Relaxed surfaces of NbRh (P4/mmm)

Miller indices refer to the conventional cell with roughly a = 2.8 Å, c = 3.8 Å. A slab's termination, or an adsorbate's site, needn't be the most stable one. Unless it was free, the lattice is the bulk crystal's, which may come from another functional.

A (101) slab (4 Nb and 4 Rh atoms), relaxed in RPBE:
8
Lattice="2.8811 0 0 0 4.8391 0 0 0 21.7244" pbc="T T F"
Nb 0 0.086 7.489
Rh 1.441 2.466 7.454
Rh 1.441 0.628 9.702
Nb 0 3.045 9.681
Nb 0 1.487 12.044
Rh 1.441 3.905 12.023
Nb 0 4.447 14.235
Rh 1.441 2.066 14.27

A (101) slab with H added as an adsorbate (1 H, 16 Nb and 16 Rh atoms), relaxed in RPBE with the first 16 atoms held:
33
Lattice="5.7622 4.8391 0 -5.7622 4.8391 0 0 0 21.7244" pbc="T T F"
Nb 0 0.086 6.239
Rh -1.441 2.466 6.204
Rh 1.441 2.466 6.204
Nb -2.881 4.925 6.239
Nb 0 4.925 6.239
Nb 2.881 4.925 6.239
Rh -1.441 7.305 6.204
Rh 1.441 7.305 6.204
Nb -2.881 3.045 8.431
Nb 0 3.045 8.431
Nb 2.881 3.045 8.431
Nb 0 7.884 8.431
Rh -4.322 5.467 8.452
Rh -1.441 5.467 8.452
Rh 1.441 5.467 8.452
Rh 4.322 5.467 8.452
Nb -0.042 1.446 10.691
Nb -2.839 6.285 10.691
Nb 0.037 6.251 10.732
Nb 2.844 6.251 10.732
Rh 1.441 3.832 10.895
Rh -4.322 3.897 10.918
Rh -1.445 3.857 10.871
Rh 4.326 3.857 10.871
Rh 1.441 1.401 12.899
Rh -1.442 1.575 12.966
Rh -1.439 6.415 12.966
Rh 1.441 6.617 12.999
Nb -2.743 3.984 13.072
Nb -0.138 8.823 13.072
Nb 0.161 3.99 13.229
Nb 2.72 3.99 13.229
H 1.441 4.049 14.699

A (101) slab with H added as an adsorbate (1 H, 16 Nb and 16 Rh atoms), relaxed in RPBE with the first 16 atoms held:
33
Lattice="5.7622 4.8391 0 -5.7622 4.8391 0 0 0 21.7244" pbc="T T F"
Nb 0 0.086 6.239
Rh -1.441 2.466 6.204
Rh 1.441 2.466 6.204
Nb -2.881 4.925 6.239
Nb 0 4.925 6.239
Nb 2.881 4.925 6.239
Rh -1.441 7.305 6.204
Rh 1.441 7.305 6.204
Nb -2.881 3.045 8.431
Nb 0 3.045 8.431
Nb 2.881 3.045 8.431
Nb 0 7.884 8.431
Rh -4.322 5.467 8.452
Rh -1.441 5.467 8.452
Rh 1.441 5.467 8.452
Rh 4.322 5.467 8.452
Nb 0.009 1.487 10.79
Rh -4.322 3.9 10.756
Rh -1.437 3.905 10.769
Rh 1.441 3.898 10.79
Rh 4.318 3.905 10.769
Nb -2.89 6.326 10.79
Nb -0.006 6.336 10.79
Nb 2.887 6.336 10.79
Nb -2.845 4.453 12.947
Nb -0.036 9.292 12.947
Rh -1.455 2.053 13.024
Nb 0.063 4.478 13.03
Nb 2.818 4.478 13.03
Rh -1.426 6.892 13.024
Rh 1.441 6.957 13.014
Rh 1.441 1.938 13.093
H 1.441 3.571 14.185
